Relaxed structures from a DFT study of phenol adsorbed on bare anatase TiO2(101)

They can include metastable forms and reference structures, such as a clean host or a free molecule. Learned potentials proposed many of the starting structures, and made any amorphous part.

A slab (C6H6O97Ti48), relaxed in r2SCAN+rVV10 with the first 36 atoms held:
157
Lattice="11.3252 0 0 0 10.2475 0 0 0 34" pbc="T T F"
O 3.773 1.525 5
O 7.548 1.525 5
O 11.323 1.525 5
O 1.885 6.649 5
O 5.661 6.649 5
O 9.436 6.649 5
O 1.886 3.627 5.66
O 5.661 3.627 5.66
O 9.436 3.627 5.66
O 3.773 8.751 5.66
O 7.548 8.751 5.66
O 11.323 8.751 5.66
Ti 3.774 3.12 5.878
Ti 7.549 3.12 5.878
Ti 11.324 3.12 5.878
Ti 1.886 8.243 5.878
Ti 5.661 8.243 5.878
Ti 9.436 8.243 5.878
Ti 3.773 0.345 6.408
Ti 7.548 0.345 6.408
Ti 11.323 0.345 6.408
O 3.773 5.083 6.402
O 7.548 5.083 6.402
O 11.323 5.083 6.402
Ti 1.885 5.469 6.408
Ti 5.66 5.469 6.408
Ti 9.435 5.469 6.408
O 1.886 10.207 6.402
O 5.661 10.207 6.402
O 9.436 10.207 6.402
O 3.773 2.171 7.378
O 7.549 2.171 7.378
O 11.324 2.171 7.378
O 1.886 7.295 7.378
O 5.661 7.295 7.378
O 9.436 7.295 7.378
O 1.886 5.044 8.448
O 5.662 5.042 8.45
O 9.434 5.043 8.45
O 3.773 10.161 8.453
O 7.549 10.162 8.454
O 11.323 10.159 8.457
Ti 3.776 1.665 9.32
Ti 7.548 1.668 9.322
Ti 11.32 1.66 9.32
Ti 1.885 6.8 9.315
Ti 5.662 6.795 9.321
Ti 9.436 6.795 9.321
O 1.885 2.066 9.37
O 5.661 2.068 9.37
O 9.436 2.067 9.371
O 3.773 7.195 9.37
O 7.549 7.196 9.371
O 11.324 7.195 9.371
O 3.774 3.565 9.935
O 7.548 3.565 9.939
O 11.322 3.565 9.933
Ti 1.884 3.942 9.979
Ti 9.437 3.95 9.988
Ti 5.661 3.951 9.989
O 1.886 8.688 9.951
O 5.661 8.688 9.952
O 9.436 8.688 9.953
Ti 3.774 9.074 9.999
Ti 7.549 9.076 9.998
Ti 11.323 9.072 10.01
O 3.778 0.607 10.844
O 7.547 0.61 10.847
O 11.318 0.605 10.848
O 1.885 5.738 10.842
O 5.66 5.734 10.842
O 9.438 5.734 10.844
O 1.883 3.532 11.937
O 5.663 3.532 11.957
O 9.436 3.531 11.955
O 0.002 8.643 11.985
O 3.769 8.649 11.972
O 7.552 8.655 11.969
Ti 3.778 0.183 12.815
Ti 7.547 0.188 12.82
Ti 11.316 0.171 12.819
O 1.884 0.569 12.847
Ti 1.885 5.333 12.782
Ti 5.662 5.317 12.809
Ti 9.436 5.318 12.809
O 5.661 0.572 12.866
O 9.434 0.571 12.865
O 0.001 5.707 12.869
O 3.771 5.709 12.86
O 7.549 5.702 12.863
O 3.775 2.071 13.416
O 7.547 2.072 13.432
O 11.321 2.068 13.426
Ti 1.883 2.451 13.442
O 5.664 7.197 13.429
O 9.434 7.193 13.445
Ti 5.659 2.475 13.482
Ti 9.437 2.471 13.479
O 1.886 7.185 13.485
Ti 3.777 7.595 13.512
Ti 7.548 7.597 13.496
Ti 11.32 7.588 13.543
O 1.89 4.213 14.314
O 5.655 4.229 14.347
O 9.435 4.226 14.343
O 3.764 9.362 14.359
O 7.546 9.353 14.363
O 11.323 9.359 14.369
O 1.9 1.977 15.396
O 5.657 1.982 15.434
O 9.431 1.981 15.427
O 7.542 7.108 15.443
O 3.854 7.126 15.453
O 11.266 7.116 15.484
Ti 1.889 3.853 16.27
Ti 5.663 3.814 16.395
Ti 9.437 3.82 16.382
O 3.782 4.195 16.393
O 7.548 4.204 16.372
O 11.315 4.216 16.366
Ti 3.761 8.947 16.403
Ti 7.544 8.941 16.409
Ti 11.321 8.927 16.411
O 1.878 9.344 16.395
O 5.654 9.339 16.415
O 9.432 9.329 16.415
Ti 5.654 1.04 16.936
Ti 9.436 1.042 16.93
Ti 1.873 1.069 16.918
O 1.904 5.71 16.918
Ti 7.546 6.158 16.942
Ti 11.315 6.15 17.026
Ti 3.784 6.17 16.964
O 7.546 0.539 17.163
O 11.32 0.545 17.157
O 3.759 0.556 17.165
O 5.672 5.643 17.186
O 9.421 5.646 17.182
O 5.66 2.644 17.814
O 9.454 2.648 17.802
O 1.814 2.694 17.76
O 0.014 7.782 17.846
O 3.737 7.782 17.815
O 7.543 7.763 17.817
H 0.7 4.188 18.876
O 0.523 5.118 19.114
H 2.958 4.004 19.219
C 2.88 4.98 19.686
C 1.651 5.64 19.736
H 4.942 5.052 20.254
C 3.99 5.57 20.288
C 1.523 6.865 20.37
H 0.562 7.361 20.378
C 3.877 6.802 20.919
C 2.643 7.439 20.959
H 4.745 7.264 21.37
H 2.546 8.399 21.45

A slab (C6H6O97Ti48), relaxed in r2SCAN+rVV10 with the first 36 atoms held:
157
Lattice="11.3252 0 0 0 10.2475 0 0 0 34" pbc="T T F"
O 3.773 1.525 5
O 7.548 1.525 5
O 11.323 1.525 5
O 1.885 6.649 5
O 5.661 6.649 5
O 9.436 6.649 5
O 1.886 3.627 5.66
O 5.661 3.627 5.66
O 9.436 3.627 5.66
O 3.773 8.751 5.66
O 7.548 8.751 5.66
O 11.323 8.751 5.66
Ti 3.774 3.12 5.878
Ti 7.549 3.12 5.878
Ti 11.324 3.12 5.878
Ti 1.886 8.243 5.878
Ti 5.661 8.243 5.878
Ti 9.436 8.243 5.878
Ti 3.773 0.345 6.408
Ti 7.548 0.345 6.408
Ti 11.323 0.345 6.408
O 3.773 5.083 6.402
O 7.548 5.083 6.402
O 11.323 5.083 6.402
Ti 1.885 5.469 6.408
Ti 5.66 5.469 6.408
Ti 9.435 5.469 6.408
O 1.886 10.207 6.402
O 5.661 10.207 6.402
O 9.436 10.207 6.402
O 3.773 2.171 7.378
O 7.549 2.171 7.378
O 11.324 2.171 7.378
O 1.886 7.295 7.378
O 5.661 7.295 7.378
O 9.436 7.295 7.378
O 5.661 5.044 8.448
O 1.885 5.043 8.45
O 9.438 5.042 8.45
O 0 10.162 8.454
O 3.774 10.159 8.457
O 7.549 10.161 8.453
Ti -0.001 1.667 9.322
Ti 3.771 1.659 9.32
Ti 7.552 1.665 9.32
Ti 1.887 6.795 9.321
Ti 5.661 6.8 9.315
Ti 9.438 6.795 9.321
O 1.886 2.067 9.372
O 5.661 2.066 9.37
O 9.437 2.068 9.37
O 0 7.196 9.371
O 3.774 7.195 9.371
O 7.549 7.195 9.37
O -0.001 3.565 9.939
O 3.773 3.565 9.933
O 7.55 3.564 9.935
Ti 1.888 3.95 9.989
Ti 5.66 3.942 9.979
Ti 9.437 3.951 9.989
O 1.887 8.688 9.953
O 5.662 8.688 9.951
O 9.437 8.688 9.952
Ti 0 9.076 9.998
Ti 3.773 9.072 10.01
Ti 7.55 9.074 9.999
O 3.769 0.605 10.848
O 7.554 0.607 10.844
O 11.323 0.61 10.847
O 1.89 5.734 10.844
O 5.661 5.738 10.842
O 9.436 5.734 10.842
O 5.66 3.531 11.936
O 1.888 3.531 11.955
O 9.44 3.532 11.957
O 3.779 8.643 11.985
O 7.546 8.648 11.972
O 0.004 8.655 11.969
Ti -0.001 0.188 12.82
Ti 3.768 0.171 12.819
Ti 7.555 0.182 12.814
O 5.661 0.569 12.847
Ti 1.888 5.318 12.809
Ti 5.662 5.333 12.781
Ti 9.44 5.317 12.809
O 1.886 0.571 12.866
O 9.438 0.572 12.866
O 0.001 5.702 12.863
O 3.778 5.707 12.869
O 7.548 5.709 12.86
O -0.001 2.071 13.432
O 3.773 2.068 13.426
O 7.552 2.071 13.415
Ti 5.66 2.451 13.441
O 1.886 7.193 13.445
O 9.441 7.197 13.429
Ti 1.889 2.471 13.479
Ti 9.436 2.474 13.482
O 5.663 7.185 13.485
Ti 0 7.597 13.496
Ti 3.772 7.588 13.543
Ti 7.554 7.594 13.512
O 1.888 4.226 14.343
O 5.667 4.213 14.313
O 9.433 4.228 14.347
O 3.775 9.358 14.37
O 7.542 9.362 14.359
O 11.323 9.353 14.363
O 1.884 1.981 15.427
O 5.678 1.977 15.395
O 9.435 1.982 15.434
O 11.32 7.108 15.443
O 3.717 7.116 15.485
O 7.632 7.126 15.453
Ti 5.668 3.853 16.268
Ti 1.891 3.819 16.382
Ti 9.442 3.814 16.394
O 0.002 4.204 16.372
O 3.768 4.216 16.366
O 7.56 4.195 16.392
Ti 3.775 8.926 16.412
Ti 7.539 8.947 16.403
Ti 11.322 8.941 16.41
O 1.885 9.329 16.416
O 5.656 9.344 16.395
O 9.432 9.339 16.415
Ti 1.889 1.042 16.93
Ti 9.432 1.04 16.936
Ti 5.651 1.069 16.918
O 5.682 5.71 16.914
Ti 0 6.157 16.942
Ti 3.769 6.15 17.026
Ti 7.563 6.169 16.965
O 3.773 0.545 17.158
O 11.324 0.539 17.163
O 7.537 0.556 17.165
O 1.875 5.646 17.184
O 9.451 5.643 17.185
O 1.907 2.648 17.802
O 9.438 2.644 17.813
O 5.592 2.694 17.759
O 3.794 7.782 17.847
O 7.515 7.782 17.815
O 11.32 7.763 17.817
H 4.496 4.188 18.878
O 4.321 5.118 19.119
H 6.754 3.999 19.205
C 6.682 4.976 19.671
C 5.454 5.638 19.731
H 8.747 5.042 20.225
C 7.798 5.563 20.266
C 5.334 6.864 20.366
H 4.374 7.362 20.381
C 7.692 6.794 20.899
C 6.459 7.434 20.947
H 8.564 7.255 21.345
H 6.368 8.395 21.439

A slab (C6H6O97Ti48), relaxed in r2SCAN+rVV10 with the first 36 atoms held:
157
Lattice="11.3252 0 0 0 10.2475 0 0 0 34" pbc="T T F"
O 3.773 1.525 5
O 7.548 1.525 5
O 11.323 1.525 5
O 1.885 6.649 5
O 5.661 6.649 5
O 9.436 6.649 5
O 1.886 3.627 5.66
O 5.661 3.627 5.66
O 9.436 3.627 5.66
O 3.773 8.751 5.66
O 7.548 8.751 5.66
O 11.323 8.751 5.66
Ti 3.774 3.12 5.878
Ti 7.549 3.12 5.878
Ti 11.324 3.12 5.878
Ti 1.886 8.243 5.878
Ti 5.661 8.243 5.878
Ti 9.436 8.243 5.878
Ti 3.773 0.345 6.408
Ti 7.548 0.345 6.408
Ti 11.323 0.345 6.408
O 3.773 5.083 6.402
O 7.548 5.083 6.402
O 11.323 5.083 6.402
Ti 1.885 5.469 6.408
Ti 5.66 5.469 6.408
Ti 9.435 5.469 6.408
O 1.886 10.207 6.402
O 5.661 10.207 6.402
O 9.436 10.207 6.402
O 3.773 2.171 7.378
O 7.549 2.171 7.378
O 11.324 2.171 7.378
O 1.886 7.295 7.378
O 5.661 7.295 7.378
O 9.436 7.295 7.378
O 1.887 5.043 8.449
O 5.661 5.042 8.449
O 9.435 5.043 8.449
O 3.773 10.162 8.453
O 7.549 10.162 8.453
O 11.324 10.159 8.459
Ti -0.001 1.658 9.32
Ti 3.775 1.668 9.321
Ti 7.548 1.668 9.322
Ti 1.886 6.796 9.319
Ti 5.662 6.795 9.321
Ti 9.437 6.796 9.319
O 1.886 2.066 9.372
O 5.662 2.068 9.37
O 9.437 2.066 9.371
O 3.774 7.195 9.37
O 7.55 7.195 9.37
O 11.324 7.195 9.372
O 3.774 3.565 9.937
O 7.549 3.564 9.937
O 11.324 3.565 9.932
O 5.662 8.688 9.95
Ti 1.884 3.947 9.984
Ti 9.439 3.946 9.983
Ti 5.661 3.95 9.987
O 1.886 8.688 9.951
O 9.437 8.687 9.953
Ti -0.001 9.071 10.013
Ti 3.774 9.075 9.995
Ti 7.549 9.076 9.995
O 3.778 0.608 10.845
O 7.548 0.609 10.845
O 1.883 5.736 10.842
O 5.662 5.733 10.841
O 9.44 5.733 10.843
O 11.323 0.605 10.85
O 1.882 3.531 11.945
O 9.441 3.528 11.948
O 5.663 3.531 11.955
O 0.001 8.643 11.987
O 3.77 8.65 11.968
O 7.552 8.653 11.967
Ti 0 0.168 12.819
Ti 3.778 0.186 12.816
Ti 7.549 0.187 12.818
Ti 1.886 5.321 12.8
Ti 5.662 5.316 12.808
Ti 9.438 5.321 12.797
O 1.887 0.569 12.856
O 5.663 0.57 12.865
O 9.438 0.569 12.861
O -0.001 5.701 12.874
O 3.774 5.708 12.854
O 7.55 5.705 12.856
O 3.777 2.07 13.42
O 7.549 2.069 13.425
O 11.324 2.068 13.43
O 5.663 7.195 13.435
Ti 1.885 2.462 13.46
Ti 5.662 2.473 13.479
Ti 9.441 2.463 13.465
O 1.887 7.186 13.47
O 9.436 7.188 13.453
Ti 3.776 7.594 13.495
Ti 7.549 7.595 13.493
Ti 11.324 7.583 13.548
O 1.902 4.219 14.328
O 5.66 4.226 14.344
O 9.424 4.219 14.333
O 0.002 9.355 14.372
O 3.775 9.354 14.359
O 7.555 9.353 14.361
O 1.898 1.975 15.404
O 5.663 1.978 15.43
O 9.423 1.975 15.423
O 3.813 7.11 15.441
O 7.537 7.109 15.438
O 11.3 7.108 15.489
Ti 1.881 3.831 16.338
Ti 9.442 3.831 16.336
O 11.32 4.221 16.322
Ti 5.66 3.807 16.393
O 3.78 4.2 16.378
O 7.546 4.197 16.373
Ti 0.004 8.921 16.409
Ti 3.776 8.938 16.402
Ti 7.56 8.939 16.407
O 1.891 9.325 16.4
O 5.669 9.329 16.41
O 9.443 9.336 16.414
Ti 1.886 1.048 16.913
Ti 5.666 1.035 16.932
Ti 9.45 1.053 16.935
Ti 3.782 6.156 16.938
Ti 7.54 6.154 16.933
Ti 11.319 6.146 17.048
O 9.417 5.645 17.14
O 1.899 5.67 17.076
O 0.006 0.542 17.155
O 3.774 0.538 17.157
O 7.56 0.543 17.167
O 5.665 5.642 17.176
O 5.665 2.636 17.807
O 1.851 2.659 17.767
O 9.511 2.675 17.797
O 3.766 7.761 17.814
O 7.558 7.756 17.811
O 0.02 7.786 17.85
H 10.854 4.23 18.983
O 11.318 5.081 19.06
H 1.701 6.974 19.54
C 1.078 4.957 19.919
C 1.916 6.053 20.066
H 0.65 2.921 20.44
C 1.313 3.766 20.587
C 3.035 5.931 20.882
H 3.703 6.778 20.987
C 2.428 3.666 21.408
C 3.297 4.741 21.552
H 2.624 2.735 21.925
H 4.172 4.652 22.181

A slab (C6H6O97Ti48), relaxed in r2SCAN+rVV10 with the first 36 atoms held:
157
Lattice="11.3252 0 0 0 10.2475 0 0 0 34" pbc="T T F"
O 3.773 1.525 5
O 7.548 1.525 5
O 11.323 1.525 5
O 1.885 6.649 5
O 5.661 6.649 5
O 9.436 6.649 5
O 1.886 3.627 5.66
O 5.661 3.627 5.66
O 9.436 3.627 5.66
O 3.773 8.751 5.66
O 7.548 8.751 5.66
O 11.323 8.751 5.66
Ti 3.774 3.12 5.878
Ti 7.549 3.12 5.878
Ti 11.324 3.12 5.878
Ti 1.886 8.243 5.878
Ti 5.661 8.243 5.878
Ti 9.436 8.243 5.878
Ti 3.773 0.345 6.408
Ti 7.548 0.345 6.408
Ti 11.323 0.345 6.408
O 3.773 5.083 6.402
O 7.548 5.083 6.402
O 11.323 5.083 6.402
Ti 1.885 5.469 6.408
Ti 5.66 5.469 6.408
Ti 9.435 5.469 6.408
O 1.886 10.207 6.402
O 5.661 10.207 6.402
O 9.436 10.207 6.402
O 3.773 2.171 7.378
O 7.549 2.171 7.378
O 11.324 2.171 7.378
O 1.886 7.295 7.378
O 5.661 7.295 7.378
O 9.436 7.295 7.378
O 9.437 5.041 8.45
O 1.887 5.041 8.452
O 5.661 5.041 8.45
O 3.773 10.163 8.451
O 7.549 10.162 8.452
O 11.324 10.162 8.454
Ti 0 1.664 9.319
Ti 3.774 1.669 9.321
Ti 7.549 1.667 9.321
Ti 1.886 6.794 9.321
Ti 5.661 6.793 9.321
Ti 9.436 6.793 9.32
O 1.886 2.068 9.372
O 5.662 2.068 9.371
O 9.438 2.067 9.372
O 3.774 7.194 9.37
O 7.548 7.194 9.369
O 11.324 7.192 9.37
O 0 3.564 9.941
O 3.774 3.564 9.941
O 7.549 3.564 9.939
O 1.886 8.687 9.945
O 5.661 8.688 9.947
O 9.436 8.688 9.946
Ti 9.438 3.949 9.989
Ti 1.886 3.95 9.99
Ti 5.662 3.95 9.989
Ti 3.774 9.074 9.991
Ti 7.549 9.074 9.994
Ti 11.323 9.069 9.999
O 0.002 0.604 10.846
O 3.774 0.608 10.844
O 7.549 0.607 10.845
O 1.885 5.734 10.845
O 5.661 5.733 10.843
O 9.436 5.734 10.843
O 1.89 3.531 11.96
O 5.664 3.529 11.957
O 9.437 3.53 11.952
O -0.001 8.641 11.97
O 3.77 8.65 11.961
O 7.551 8.649 11.964
Ti 0.002 0.176 12.807
Ti 3.777 0.186 12.813
Ti 7.55 0.184 12.813
Ti 1.885 5.316 12.811
Ti 5.661 5.312 12.811
Ti 9.435 5.314 12.807
O 1.888 0.57 12.864
O 5.663 0.572 12.86
O 9.44 0.569 12.857
O 3.772 5.701 12.859
O 7.548 5.699 12.861
O 11.324 5.7 12.86
O 0.003 2.066 13.424
O 3.776 2.068 13.429
O 7.551 2.067 13.43
O 5.661 7.192 13.436
Ti 1.886 2.466 13.477
Ti 5.663 2.47 13.481
Ti 9.441 2.463 13.473
O 1.886 7.188 13.455
O 9.435 7.188 13.451
Ti 3.775 7.593 13.487
Ti 7.548 7.592 13.495
Ti 11.322 7.583 13.514
O 5.655 4.224 14.347
O 9.44 4.223 14.341
O 1.881 4.224 14.353
O 0 9.343 14.353
O 3.779 9.349 14.352
O 7.549 9.348 14.354
O 1.897 1.983 15.427
O 5.662 1.977 15.429
O 9.45 1.973 15.407
O 3.789 7.102 15.434
O 7.537 7.101 15.445
O 11.317 7.083 15.465
Ti 1.877 3.828 16.377
Ti 5.661 3.809 16.392
Ti 9.427 3.819 16.368
O -0.001 4.202 16.403
O 3.773 4.199 16.384
O 7.541 4.212 16.365
Ti 0 8.937 16.379
Ti 3.779 8.931 16.396
Ti 7.551 8.93 16.399
O 1.894 9.336 16.377
O 5.661 9.321 16.393
O 9.437 9.319 16.387
Ti 1.893 1.027 16.915
Ti 5.667 1.032 16.929
Ti 9.44 1.035 16.914
Ti 3.781 6.154 16.934
Ti 7.548 6.157 16.952
Ti 11.313 6.162 17.011
O 0.003 0.542 17.135
O 7.549 0.525 17.146
O 9.428 5.656 17.143
O 3.777 0.529 17.158
O 5.659 5.644 17.178
O 1.896 5.651 17.154
O 1.88 2.637 17.812
O 5.668 2.634 17.802
O 9.38 2.638 17.762
O 0.023 7.806 17.805
O 3.765 7.757 17.808
O 7.548 7.765 17.816
H 0.788 2.683 19.297
H 1.307 4.913 19.681
O 11.315 2.616 19.852
C 0.25 5.006 19.903
C 10.798 3.849 20.039
H 0.311 7.137 20.129
C 11.014 6.253 20.183
C 9.46 3.957 20.414
H 8.869 3.055 20.503
C 9.675 6.365 20.534
C 8.907 5.209 20.646
H 9.24 7.336 20.726
H 7.863 5.281 20.931
